Relaxed surfaces of Th5GeAs4 (Immm)

Miller indices refer to the conventional cell with roughly a = 4.3 Å, b = 6.0 Å, c = 21.3 Å. A slab's termination, or an adsorbate's site, needn't be the most stable one. Unless it was free, the lattice is the bulk crystal's, which may come from another functional.

A (105) slab (16 As, 4 Ge and 20 Th atoms), relaxed in r2SCAN:
40
Lattice="6.0265 0 0 -3.0132 15.0812 0 0 0 24.6882" pbc="T T F"
As 3.013 3.003 7.735
Ge 0 6.047 7.745
As 3.013 9.061 7.734
As 0 12.075 7.721
As 3.013 15.069 7.715
Th 0 3.028 7.958
Th 3.013 6.039 7.955
Th 0 9.051 7.983
Th 3.013 12.062 8.007
Th 0 15.072 7.991
Ge 0 3.01 10.827
Th 0 6.027 10.846
As 3.013 6.037 10.838
Th 0 12.062 10.847
As 0 15.078 10.849
Th 3.013 3.013 10.864
As 0 9.048 10.85
Th 3.013 9.056 10.857
As 3.013 12.063 10.868
Th 3.013 15.077 10.854
Th 0 3.012 13.834
As 3.013 3.011 13.839
As 0 6.026 13.82
Th 3.013 6.027 13.841
Th 0 9.033 13.831
As 3.013 9.041 13.838
Th 3.013 12.062 13.843
Th 0 15.076 13.824
As 0 12.053 13.85
Ge -3.013 15.079 13.861
Th 3.013 3.017 16.697
Th 0 6.027 16.682
Th 3.013 9.038 16.705
Th 0 12.051 16.733
Th 3.013 15.061 16.73
Ge 3.013 12.042 16.943
As 3.013 0.005 16.953
As 0 3.02 16.973
As 3.013 6.014 16.968
As 0 9.028 16.954

A (010) slab (16 As, 4 Ge and 20 Th atoms), relaxed in r2SCAN:
40
Lattice="4.2663 0 0 0 21.3248 0 0 0 24.6597" pbc="T T F"
As 2.133 2.133 7.712
As 2.133 6.367 7.722
Ge 2.133 10.662 7.722
As 2.133 14.957 7.722
As 2.133 19.192 7.712
Th 0 8.54 7.933
Th 0 12.784 7.933
Th 0 0 7.988
Th 0 4.244 7.988
Th 0 17.081 7.988
Th 2.133 2.119 10.846
As 0 4.266 10.846
Th 2.133 6.395 10.838
As 0 8.524 10.812
Th 2.133 10.662 10.82
As 0 12.801 10.812
Th 2.133 14.93 10.838
As 0 17.059 10.846
Th 2.133 19.206 10.846
Ge 0 0 10.857
Th 0 0 13.839
As 2.133 2.138 13.848
Th 0 4.267 13.822
As 2.133 6.397 13.814
Th 0 8.544 13.813
Ge 2.133 10.662 13.803
Th 0 12.781 13.813
As 2.133 14.928 13.814
Th 0 17.057 13.822
As 2.133 19.186 13.848
Th 2.133 2.122 16.727
Th 2.133 6.418 16.672
Th 2.133 10.662 16.672
Th 2.133 14.907 16.672
Th 2.133 19.203 16.727
Ge 0 0 16.937
As 0 4.295 16.937
As 0 8.529 16.948
As 0 12.796 16.948
As 0 17.03 16.937

A (103) slab (24 As, 6 Ge and 30 Th atoms), relaxed in r2SCAN:
60
Lattice="6.0265 0 0 0 24.8707 0 0 0 26.594" pbc="T T F"
Ge 3.013 24.698 7.777
Th 0 24.585 7.977
As 3.013 9.319 8.41
As 0 21.789 8.529
Th 0 9.218 8.649
Th 3.013 21.898 8.762
As 0 6.431 9.151
As 3.013 18.955 9.279
Th 3.013 6.533 9.451
Th 0 19.011 9.577
As 0 16.082 9.905
As 3.013 3.642 9.984
Th 0 3.678 10.208
Th 3.013 16.135 10.227
As 3.013 13.196 10.583
As 0 0.714 10.683
Th 3.013 0.722 10.653
Th 0 13.269 10.841
Ge 0 10.263 11.295
Th 3.013 10.289 11.317
Th 0 22.663 11.548
Ge 3.013 22.666 11.523
Th 0 7.321 12.178
As 3.013 7.332 12.183
Th 3.013 19.76 12.331
As 0 19.752 12.36
As 0 4.4 13.004
Th 3.013 4.403 12.977
Th 0 16.807 12.981
As 3.013 16.841 12.98
Th 0 1.446 13.617
As 3.013 1.449 13.59
As 0 13.879 13.613
Th 3.013 13.912 13.613
As 3.013 10.968 14.234
Th 0 10.959 14.263
As 0 23.388 14.411
Th 3.013 23.399 14.416
Th 3.013 8.057 15.046
Ge 0 8.053 15.071
Th 0 20.431 15.277
Ge 3.013 20.457 15.299
Th 3.013 17.451 15.753
Th 0 5.127 15.941
As 3.013 5.135 15.911
As 0 17.523 16.011
Th 3.013 2.171 16.386
Th 0 14.584 16.367
As 0 2.207 16.61
As 3.013 14.638 16.689
Th 3.013 11.709 17.017
Th 0 24.187 17.143
As 0 11.765 17.315
As 3.013 24.288 17.443
Th 0 8.822 17.832
Th 3.013 21.502 17.945
As 3.013 8.931 18.065
As 0 21.401 18.184
Th 3.013 6.135 18.617
Ge 0 6.022 18.817
